Relaxed structures: ScAlF6

In ScAlF6, every Al atom was replaced by Ga or In. Each began in the structure of ScAlF6, and the atoms and the lattice relaxed within its symmetry.

ScAlF6 (Fm-3m), relaxed in HSE06 (our DFT code):
{"group": "Fm-3m", "cell": {"a": 7.635}, "sites": [["Al", "4b", 0, 0, 0.5], ["F", "24e", 0, 0, 0.2636], ["Sc", "4a", 0, 0, 0]]}

ScAlF6 (Fm-3m), relaxed in PBEsol (our DFT code):
{"group": "Fm-3m", "cell": {"a": 7.63}, "sites": [["Al", "4b", 0, 0, 0.5], ["F", "24e", 0, 0, 0.2628], ["Sc", "4a", 0, 0, 0]]}

ScAlF6 (Fm-3m), relaxed in LDA (GPAW):
{"group": "Fm-3m", "cell": {"a": 7.53}, "sites": [["Al", "4b", 0, 0, 0.5], ["F", "24e", 0, 0, 0.2621], ["Sc", "4a", 0, 0, 0]]}

ScAlF6 (Fm-3m), relaxed in SOGGA11 (VASP):
{"group": "Fm-3m", "cell": {"a": 7.831}, "sites": [["Al", "4b", 0, 0, 0.5], ["F", "24e", 0, 0, 0.2644], ["Sc", "4a", 0, 0, 0]]}

ScGaF6 (Fm-3m), relaxed in PBEsol (our DFT code):
{"group": "Fm-3m", "cell": {"a": 7.793}, "sites": [["F", "24e", 0, 0, 0.2573], ["Ga", "4b", 0, 0, 0.5], ["Sc", "4a", 0, 0, 0]]}

ScGaF6 (Fm-3m), relaxed in r2SCAN (our DFT code):
{"group": "Fm-3m", "cell": {"a": 7.789}, "sites": [["F", "24e", 0, 0, 0.2582], ["Ga", "4b", 0, 0, 0.5], ["Sc", "4a", 0, 0, 0]]}

ScGaF6 (Fm-3m), relaxed in LDA (GPAW):
{"group": "Fm-3m", "cell": {"a": 7.725}, "sites": [["F", "24e", 0, 0, 0.2554], ["Ga", "4b", 0, 0, 0.5], ["Sc", "4a", 0, 0, 0]]}

ScGaF6 (Fm-3m), relaxed in SOGGA11 (VASP):
{"group": "Fm-3m", "cell": {"a": 8.012}, "sites": [["F", "24e", 0, 0, 0.2586], ["Ga", "4b", 0, 0, 0.5], ["Sc", "4a", 0, 0, 0]]}

ScInF6 (Fm-3m), relaxed in HSE06 (our DFT code):
{"group": "Fm-3m", "cell": {"a": 8.174}, "sites": [["F", "24e", 0, 0, 0.2464], ["In", "4b", 0, 0, 0.5], ["Sc", "4a", 0, 0, 0]]}

ScInF6 (Fm-3m), relaxed in PBEsol (our DFT code):
{"group": "Fm-3m", "cell": {"a": 8.16}, "sites": [["F", "24e", 0, 0, 0.2459], ["In", "4b", 0, 0, 0.5], ["Sc", "4a", 0, 0, 0]]}

ScInF6 (Fm-3m), relaxed in r2SCAN (our DFT code):
{"group": "Fm-3m", "cell": {"a": 8.166}, "sites": [["F", "24e", 0, 0, 0.2464], ["In", "4b", 0, 0, 0.5], ["Sc", "4a", 0, 0, 0]]}

ScGaF6 (Fm-3m), held on the lattice of ScAlF6, relaxed in HSE06 (our DFT code):
{"group": "Fm-3m", "cell": {"a": 7.635}, "sites": [["F", "24e", 0, 0, 0.2576], ["Ga", "4b", 0, 0, 0.5], ["Sc", "4a", 0, 0, 0]]}

ScGaF6 (Fm-3m), held on the lattice of ScAlF6, relaxed in PBEsol (our DFT code):
{"group": "Fm-3m", "cell": {"a": 7.63}, "sites": [["F", "24e", 0, 0, 0.2571], ["Ga", "4b", 0, 0, 0.5], ["Sc", "4a", 0, 0, 0]]}

ScGaF6 (Fm-3m), held on the lattice of ScAlF6, relaxed in r2SCAN (our DFT code):
{"group": "Fm-3m", "cell": {"a": 7.626}, "sites": [["F", "24e", 0, 0, 0.2578], ["Ga", "4b", 0, 0, 0.5], ["Sc", "4a", 0, 0, 0]]}

ScGaF6 (Fm-3m), held on the lattice of ScAlF6, relaxed in SOGGA11 (VASP):
{"group": "Fm-3m", "cell": {"a": 7.83}, "sites": [["F", "24e", 0, 0, 0.2581], ["Ga", "4b", 0, 0, 0.5], ["Sc", "4a", 0, 0, 0]]}
